Relaxed point defects in LaKSeTe (R3m)

Each is one defect in a periodic cell, named by the atoms that it adds and removes. Nearby atoms may have rearranged, and its site needn't be the most stable one. Unless it was free, the lattice is the bulk crystal's, which may come from another functional.

La in place of one Se atom (K12La13Se11Te12, charge -2, atomic moments summing to 0.4 μB), loosely relaxed in r2SCAN+rVV10:
48
Lattice="-9.0842 2.6224 -7.8257 -2.2711 -9.1784 -7.8257 -11.3553 1.3112 7.8257" pbc="T T T"
K -11.571 -3.843 -11.916
Te -11.362 -6.563 -9.689
Te -6.834 -6.557 -9.74
Te -13.665 -2.597 -9.669
Te -9.092 -2.646 -9.74
La -18.355 -5.159 -7.962
La -9.082 -5.248 -7.854
La -11.316 -1.266 -7.854
La -13.671 -5.245 -7.83
La -15.966 -1.355 -7.808
Se -9.072 -7.878 -6.335
Se -4.547 -7.846 -6.313
Se -15.903 -3.933 -6.289
Se -11.353 -3.924 -6.334
Se -6.805 -3.934 -6.346
Se -13.608 0.006 -6.319
Se -9.067 -0.025 -6.31
La -20.436 -3.902 -6.246
K -15.985 -6.559 -4.242
K -11.353 -6.563 -4.203
K -6.792 -6.575 -4.21
K -13.6 -2.584 -4.211
K -9.085 -2.603 -4.209
K -4.534 -2.624 -4.18
K -15.849 1.309 -4.211
K -11.308 1.332 -4.196
K -17.984 -2.521 -4.092
K -6.837 1.076 -4.094
Te -13.712 -5.208 -2.077
Te -18.175 2.519 -2.07
Te -9.01 -5.207 -2.049
Te -15.849 -1.288 -1.883
Te -11.361 -1.338 -1.877
Te -2.21 -1.28 -1.891
Te -13.653 2.625 -1.872
Te -6.807 -1.362 -1.845
La -13.396 -7.739 -0.11
La -11.374 -4.13 -0.146
La -15.848 -3.958 -0.04
La -18.16 0.047 -0.037
La -13.628 -0.009 0.003
La -9.104 -0.046 -0.008
La -4.481 0.004 -0.03
Se -13.673 -2.64 1.53
Se -9.082 -2.634 1.538
Se -15.928 1.269 1.527
Se -11.361 1.302 1.531
K -11.397 -1.39 3.587

La in place of one Te atom (K12La13Se12Te11, charge +1, atomic moments summing to 1.1 μB), relaxed in r2SCAN+rVV10:
48
Lattice="-9.0842 2.6224 -7.8257 -2.2711 -9.1784 -7.8257 -11.3553 1.3112 7.8257" pbc="T T T"
K -11.341 -3.913 -12.05
Te -7.021 -6.514 -9.714
Te -13.586 -2.657 -9.688
Te -9.121 -2.702 -9.67
La -18.101 -5.218 -7.973
La -11.358 -1.286 -7.865
La -13.584 -5.243 -7.692
La -9.134 -5.247 -7.665
Se -4.548 -7.819 -6.363
Se -20.386 -3.904 -6.408
Se -13.723 -0.002 -6.417
Se -15.91 -3.905 -6.346
Se -6.809 -3.893 -6.303
Se -9.073 0.061 -6.263
Se -11.368 -3.86 -6.222
Se -8.959 -7.824 -6.077
K -11.685 1.319 -4.532
K -6.474 1.337 -4.524
K -18.169 -2.633 -4.16
K -9.061 -2.596 -4.21
K -4.56 -2.602 -4.154
K -13.624 -2.548 -4.162
K -15.972 -6.478 -4.121
K -11.39 -6.498 -4.097
K -6.721 -6.492 -4.14
K -15.855 1.292 -4.12
La -9.092 1.343 -2.268
Te -9.087 -5.191 -1.953
Te -13.646 -5.173 -1.896
Te -15.876 -1.288 -1.888
Te -2.313 -1.265 -1.871
Te -11.185 -1.118 -1.873
Te -6.972 -1.111 -1.874
Te -18.173 2.628 -1.927
Te -13.405 2.629 -1.919
La -13.62 -7.825 -0.054
La -11.333 -3.884 -0.05
La -6.846 -3.924 -0.07
La -18.179 0.005 -0.063
La -15.921 -3.89 -0.044
La -13.572 0.023 -0.007
La -4.591 0.067 -0.032
La -9.088 0.034 0.521
Se -15.835 1.324 1.386
Se -13.625 -2.618 1.481
Se -9.079 -2.748 1.608
Se -11.484 1.355 1.737
K -11.431 -1.378 3.725

La in place of one Te atom (K12La13Se12Te11, charge +3, atomic moments summing to 0.9 μB), relaxed in r2SCAN+rVV10:
48
Lattice="-9.0842 2.6224 -7.8257 -2.2711 -9.1784 -7.8257 -11.3553 1.3112 7.8257" pbc="T T T"
K -11.342 -3.86 -12.116
Te -7.295 -6.585 -9.676
Te -13.578 -2.688 -9.689
Te -9.162 -2.69 -9.689
La -18.137 -5.212 -8.061
La -11.385 -1.242 -7.853
La -15.901 -1.388 -7.831
La -13.665 -5.191 -7.684
La -9.047 -4.933 -7.519
Se -9.275 -7.78 -6.521
Se -20.425 -3.921 -6.469
Se -4.551 -7.811 -6.37
Se -15.945 -3.966 -6.323
Se -6.725 -3.789 -6.272
Se -13.692 0.017 -6.324
Se -9.057 0.09 -6.342
Se -11.42 -3.794 -6.209
K -6.513 1.28 -4.689
K -11.471 1.338 -4.377
K -6.759 -6.491 -4.189
K -4.488 -2.612 -4.203
K -9.058 -2.494 -4.186
K -16.101 -6.47 -4.115
K -11.427 -6.401 -4.14
K -18.215 -2.783 -4.11
K -13.592 -2.505 -4.131
K -15.796 1.28 -4.119
Te -18.208 2.648 -2.089
Te -13.701 -5.154 -1.958
Te -9.064 -5.156 -2.004
Te -13.453 2.677 -1.962
Te -6.78 -1.364 -1.86
Te -15.903 -1.322 -1.947
Te -2.362 -1.247 -1.889
Te -10.91 -0.888 -1.739
La -8.202 1.302 -1.71
La -18.163 0.073 -0.166
La -13.639 -7.814 -0.145
La -11.351 -3.952 -0.125
La -15.912 -3.885 -0.067
La -13.608 0.044 -0.116
La -4.534 -0.006 0.024
La -9.39 -0.273 0.981
Se -15.834 1.333 1.287
Se -13.609 -2.599 1.377
Se -9.12 -2.997 1.71
Se -11.602 1.405 1.744
K -11.602 -1.431 3.773

La in place of one Te atom (K12La13Se12Te11, charge +5), loosely relaxed in r2SCAN+rVV10:
48
Lattice="-9.0842 2.6224 -7.8257 -2.2711 -9.1784 -7.8257 -11.3553 1.3112 7.8257" pbc="T T T"
K -11.378 -3.751 -12.233
Te -13.549 -2.643 -9.79
Te -7.286 -6.474 -9.459
Te -9.25 -3.107 -9.484
La -10.703 -6.274 -8.618
La -18.307 -5.216 -8.017
La -14.135 -4.93 -7.761
La -11.38 -1.294 -7.82
La -8.461 -4.876 -6.984
Se -9.315 -7.754 -6.469
Se -11.379 -4.212 -6.536
Se -20.494 -3.968 -6.351
Se -13.723 -0.063 -6.379
Se -9.079 -0.062 -6.353
Se -4.578 -7.829 -6.329
Se -16.191 -3.817 -6.253
Se -6.309 -3.62 -5.986
K -6.663 1.216 -4.437
K -11.487 1.219 -4.302
K -11.509 -6.619 -4.214
K -13.671 -2.638 -4.192
K -15.931 1.257 -4.184
K -6.695 -6.568 -4.143
K -16.179 -6.462 -4.07
K -18.301 -2.735 -4.071
K -9.024 -2.483 -4.133
K -4.277 -2.416 -4.111
Te -9.097 -5.236 -2.098
Te -13.737 -5.303 -1.983
Te -11.297 -1.349 -1.976
Te -18.28 2.572 -2.002
Te -13.632 2.685 -2.004
Te -15.917 -1.333 -1.944
Te -6.858 -1.119 -1.918
Te -2.272 -1.305 -1.832
La -11.414 -4.065 -0.175
La -6.865 -3.945 -0.159
La -13.588 0.025 -0.208
La -15.778 -3.895 -0.051
La -18.084 0.091 -0.081
La -4.522 -0.029 0.039
La -0.036 -0.02 -0.019
La -9.112 -0.609 0.16
Se -10.857 1.615 0.693
Se -13.544 -2.542 1.378
Se -15.797 1.356 1.354
Se -9.151 -2.971 1.62
K -11.438 -1.64 3.794

La in place of one Te atom (K12La13Se12Te11, charge -1), loosely relaxed in r2SCAN+rVV10:
48
Lattice="-9.0842 2.6224 -7.8257 -2.2711 -9.1784 -7.8257 -11.3553 1.3112 7.8257" pbc="T T T"
K -11.124 -3.685 -12.333
La -12.563 -5.847 -10.067
Te -13.585 -2.77 -9.765
Te -6.866 -6.564 -9.677
Te -9.123 -2.767 -9.74
La -18.051 -5.256 -7.873
La -11.361 -1.431 -7.877
La -9.248 -5.312 -7.778
La -13.552 -5.272 -7.526
Se -20.381 -3.905 -6.414
Se -13.665 -0.055 -6.38
Se -9.054 -0.041 -6.394
Se -6.817 -3.961 -6.342
Se -9.04 -7.91 -6.249
Se -4.463 -7.907 -6.248
Se -15.963 -3.874 -6.204
Se -11.242 -3.826 -6.045
K -11.453 1.003 -4.504
K -6.799 -6.561 -4.244
K -18.158 -2.625 -4.187
K -13.631 -2.613 -4.168
K -4.539 -2.639 -4.184
K -15.838 1.288 -4.182
K -6.831 1.35 -4.202
K -15.943 -6.568 -4.144
K -11.344 -6.589 -4.144
K -8.972 -2.579 -4.146
Te -9.035 -5.281 -1.963
Te -13.617 -5.247 -1.92
Te -2.249 -1.36 -1.888
Te -15.855 -1.301 -1.906
Te -6.798 -1.266 -1.878
Te -11.281 -1.176 -1.929
Te -18.107 2.577 -1.903
Te -13.461 2.64 -1.936
La -6.797 -3.974 -0.072
La -15.91 -3.931 -0.058
La -11.277 -3.891 -0.14
La -18.144 -0.049 -0.052
La -4.523 -0.015 -0.051
La -13.556 0.065 0.001
La -9.098 0.141 0.034
Se -13.584 -2.586 1.405
Se -9.069 -2.607 1.46
Se -15.908 1.303 1.501
Se -11.388 1.172 1.752
K -11.308 -1.39 3.679
La -11.301 1.288 7.765

La in place of one Te atom (K12La13Se12Te11, charge +2, atomic moments summing to 1.3 μB), loosely relaxed in r2SCAN+rVV10:
48
Lattice="-9.0842 2.6224 -7.8257 -2.2711 -9.1784 -7.8257 -11.3553 1.3112 7.8257" pbc="T T T"
K -11.322 -3.931 -12.069
Te -7.234 -6.579 -9.677
Te -13.581 -2.7 -9.695
Te -9.139 -2.633 -9.701
La -18.122 -5.21 -8.038
La -11.388 -1.249 -7.868
La -15.888 -1.367 -7.849
La -13.612 -5.257 -7.713
La -9.08 -4.962 -7.589
Se -9.227 -7.779 -6.46
Se -20.413 -3.918 -6.468
Se -4.548 -7.82 -6.376
Se -9.063 0.085 -6.35
Se -15.91 -3.971 -6.343
Se -6.733 -3.797 -6.293
Se -13.676 0.02 -6.32
Se -11.421 -3.797 -6.214
K -6.558 1.291 -4.626
K -11.442 1.342 -4.369
K -6.77 -6.497 -4.202
K -4.493 -2.624 -4.199
K -9.047 -2.501 -4.185
K -16.111 -6.451 -4.107
K -11.423 -6.401 -4.14
K -18.215 -2.763 -4.126
K -13.593 -2.506 -4.139
K -15.809 1.29 -4.142
Te -18.193 2.658 -2.072
Te -13.693 -5.152 -1.953
Te -9.065 -5.165 -1.996
Te -13.46 2.654 -1.961
Te -6.77 -1.359 -1.875
Te -15.903 -1.314 -1.948
Te -2.337 -1.249 -1.896
Te -10.979 -0.942 -1.742
La -8.294 1.346 -1.69
La -18.162 0.071 -0.151
La -13.629 -7.812 -0.139
La -15.937 -3.892 -0.072
La -11.344 -3.928 -0.113
La -13.628 0.032 -0.081
La -4.548 -0.006 -0.005
La -9.383 -0.199 0.92
Se -15.855 1.344 1.323
Se -13.626 -2.622 1.396
Se -9.115 -2.957 1.686
Se -11.652 1.386 1.792
K -11.576 -1.417 3.744

La in place of one Te atom (K12La13Se12Te11, charge +4, atomic moments summing to 0.5 μB), loosely relaxed in r2SCAN+rVV10:
48
Lattice="-9.0842 2.6224 -7.8257 -2.2711 -9.1784 -7.8257 -11.3553 1.3112 7.8257" pbc="T T T"
K -11.329 -3.821 -12.161
Te -7.313 -6.611 -9.662
Te -13.589 -2.702 -9.689
Te -9.158 -2.726 -9.668
La -18.187 -5.202 -8.091
La -11.39 -1.263 -7.853
La -15.913 -1.363 -7.841
La -13.825 -5.114 -7.623
La -8.901 -4.906 -7.47
Se -9.357 -7.764 -6.562
Se -20.44 -3.922 -6.487
Se -4.547 -7.803 -6.375
Se -9.06 0.073 -6.377
Se -16.031 -3.933 -6.285
Se -11.407 -3.89 -6.302
Se -13.696 0.015 -6.331
Se -6.651 -3.749 -6.236
K -6.549 1.295 -4.692
K -11.46 1.326 -4.383
K -6.736 -6.478 -4.189
K -11.429 -6.393 -4.154
K -4.424 -2.596 -4.228
K -9.077 -2.483 -4.202
K -16.133 -6.477 -4.089
K -18.234 -2.809 -4.076
K -13.571 -2.513 -4.144
K -15.779 1.265 -4.118
Te -18.225 2.64 -2.141
Te -13.702 -5.157 -1.975
Te -9.056 -5.142 -2.037
Te -15.882 -1.328 -1.959
Te -13.446 2.705 -1.976
Te -6.716 -1.378 -1.944
Te -2.372 -1.252 -1.877
Te -10.87 -0.855 -1.702
La -8.173 1.208 -1.586
La -13.641 -7.814 -0.155
La -18.135 0.09 -0.185
La -11.337 -3.966 -0.144
La -15.867 -3.869 -0.069
La -13.61 0.07 -0.126
La -4.507 -0.014 0.045
La -9.455 -0.326 1.122
Se -15.834 1.361 1.276
Se -13.573 -2.578 1.357
Se -9.126 -3.067 1.729
Se -11.613 1.467 1.737
K -11.641 -1.458 3.807

La in place of one Te atom (K12La13Se12Te11, charge -2, atomic moments summing to 0.3 μB), loosely relaxed in r2SCAN+rVV10:
48
Lattice="-9.0842 2.6224 -7.8257 -2.2711 -9.1784 -7.8257 -11.3553 1.3112 7.8257" pbc="T T T"
K -11.331 -3.846 -12.191
Te -6.928 -6.545 -9.757
Te -13.577 -2.704 -9.758
Te -9.134 -2.723 -9.759
La -11.452 -6.602 -9.468
La -18.061 -5.249 -7.923
La -4.635 -5.241 -7.906
La -11.364 -1.384 -7.894
La -6.859 -1.387 -7.907
La -9.397 -5.422 -7.792
La -13.39 -5.369 -7.709
Se -4.548 -7.855 -6.386
Se -20.38 -3.899 -6.438
Se -13.649 -0.012 -6.371
Se -9.08 -0.009 -6.387
Se -6.873 -3.965 -6.341
Se -15.86 -3.922 -6.336
Se -8.955 -7.935 -6.096
Se -11.351 -3.783 -6.098
K -11.452 1.253 -4.389
K -6.727 1.293 -4.366
K -11.358 -6.557 -4.182
K -15.956 -6.521 -4.166
K -6.755 -6.545 -4.195
K -18.166 -2.618 -4.234
K -13.638 -2.583 -4.18
K -9.047 -2.572 -4.193
K -4.57 -2.637 -4.183
K -15.868 1.281 -4.18
Te -9.062 -5.228 -1.956
Te -13.632 -5.216 -1.915
Te -15.895 -1.308 -1.919
Te -2.281 -1.312 -1.893
Te -11.293 -1.186 -1.922
Te -6.858 -1.219 -1.933
Te -18.146 2.607 -1.916
Te -13.485 2.618 -1.926
La -13.607 -7.854 -0.062
La -6.795 -3.92 -0.08
La -11.307 -3.837 -0.092
La -4.611 0.032 -0.066
La -13.569 0.039 -0.026
La -9.075 0.278 0.112
Se -13.644 -2.621 1.44
Se -15.909 1.301 1.439
Se -9.057 -2.588 1.488
Se -11.49 1.237 1.755
K -11.358 -1.374 3.661

La in place of one K atom (K11La13Se12Te12, charge +2), relaxed in r2SCAN+rVV10:
48
Lattice="-9.0842 2.6224 -7.8257 -2.2711 -9.1784 -7.8257 -11.3553 1.3112 7.8257" pbc="T T T"
K -11.335 -3.964 -12.006
Te -11.351 -6.559 -9.668
Te -6.841 -6.585 -9.676
Te -13.586 -2.631 -9.677
Te -9.117 -2.635 -9.676
La -18.155 -5.249 -7.881
La -13.641 -5.244 -7.847
La -9.069 -5.237 -7.835
La -11.346 -1.3 -7.808
Se -4.509 -7.859 -6.353
Se -20.438 -3.937 -6.383
Se -15.935 -3.925 -6.356
Se -6.773 -3.915 -6.354
Se -9.057 0.021 -6.352
Se -13.647 -0.015 -6.327
Se -9.237 -7.779 -6.086
Se -11.354 -4.112 -6.088
K -15.997 -6.562 -4.177
La -11.356 -6.556 -4.177
K -6.707 -6.56 -4.176
K -18.19 -2.641 -4.174
K -13.668 -2.566 -4.188
K -4.548 -2.632 -4.175
K -9.03 -2.535 -4.177
K -15.868 1.247 -4.186
K -11.32 1.328 -4.167
K -6.823 1.331 -4.181
Te -13.545 -5.299 -2.069
Te -9.163 -5.294 -2.075
Te -18.175 2.716 -2.068
Te -15.88 -1.302 -1.885
Te -11.363 -1.281 -1.874
Te -6.796 -1.279 -1.852
Te -2.306 -1.334 -1.853
Te -13.601 2.594 -1.874
La -15.894 -3.937 -0.063
La -11.349 -3.923 -0.052
La -6.815 -3.938 -0.061
La -18.166 0.001 -0.06
La -13.634 -0.008 -0.006
La -9.086 -0.02 -0.02
La -4.528 -0.004 0.016
Se -13.622 -2.651 1.466
Se -9.092 -2.665 1.471
Se -15.915 1.324 1.466
Se -11.206 1.395 1.736
K -11.406 -1.397 3.65
La -11.356 1.309 7.777
